Relaxed surfaces of Ba2TeS (R-3m)

Miller indices refer to the conventional cell with roughly a = 4.7 Å, c = 23.2 Å. A slab's termination, or an adsorbate's site, needn't be the most stable one. Unless it was free, the lattice is the bulk crystal's, which may come from another functional.

A (10-14) slab (10 Ba, 5 S and 5 Te atoms), relaxed in r2SCAN+rVV10:
20
Lattice="4.7239 0 0 0 9.4959 0 0 0 29.4002" pbc="T T F"
Te 2.362 2.433 7.874
Ba 0 4.989 7.981
S 2.362 7.209 8.146
Ba 0 9.408 8.146
S 0 0.063 11.323
Ba 2.362 7.32 11.273
Ba 2.362 2.277 11.392
Te 0 4.788 11.361
Ba 0 0.185 14.588
S 2.362 2.398 14.7
Te 2.362 7.146 14.7
Ba 0 4.611 14.812
Te 0 0.008 18.039
Ba 2.362 2.519 18.008
S 0 4.733 18.077
Ba 2.362 6.972 18.127
Ba 0 4.884 21.254
S 2.362 7.082 21.254
Ba 0 9.302 21.419
Te 2.362 2.363 21.526

A (0001) slab (8 Ba, 4 S and 4 Te atoms), relaxed in r2SCAN+rVV10:
16
Lattice="4.7239 0 0 0 8.182 0 0 0 31.3458" pbc="T T F"
S 0 0.116 8.331
Ba 2.362 7.015 9.539
Ba 0 2.543 9.813
Te 0 5.437 11.709
Te 2.362 1.372 11.869
Ba 2.362 4.141 13.879
Ba 0 8.132 13.938
S 0 2.728 15.658
S 2.362 6.818 15.688
Ba 2.362 1.414 17.408
Ba 0 5.404 17.467
Te 0 8.174 19.477
Te 2.362 4.108 19.637
Ba 2.362 7.003 21.533
Ba 0 2.531 21.806
S 2.362 1.248 23.014

A (10-14) slab (14 Ba, 7 S and 7 Te atoms), relaxed in r2SCAN+rVV10 with the first 6 atoms held:
28
Lattice="4.7239 0 0 0 9.4959 0 0 0 36.0976" pbc="T T F"
Ba 0 4.626 14.803
Ba 2.362 2.52 17.946
Te 0 0 18.049
S 0 4.748 18.049
Ba 2.362 6.976 18.151
Ba 0 4.87 21.295
Te 2.362 2.44 7.874
Ba 0 4.997 7.98
S 2.362 7.217 8.15
Ba 0 9.413 8.148
S 0 0.066 11.326
Ba 2.362 7.326 11.28
Ba 2.362 2.282 11.387
Te 0 4.796 11.357
Ba 0 0.186 14.591
S 2.362 2.401 14.679
Te 2.362 7.152 14.72
Te 2.362 2.344 21.377
S 2.362 7.095 21.418
Ba 0 9.31 21.506
Te 0 4.7 24.741
Ba 2.362 7.214 24.711
Ba 2.362 2.17 24.818
S 0 9.43 24.772
Ba 0 0.083 27.95
S 2.362 2.279 27.948
Ba 0 4.499 28.118
Te 2.362 7.056 28.224
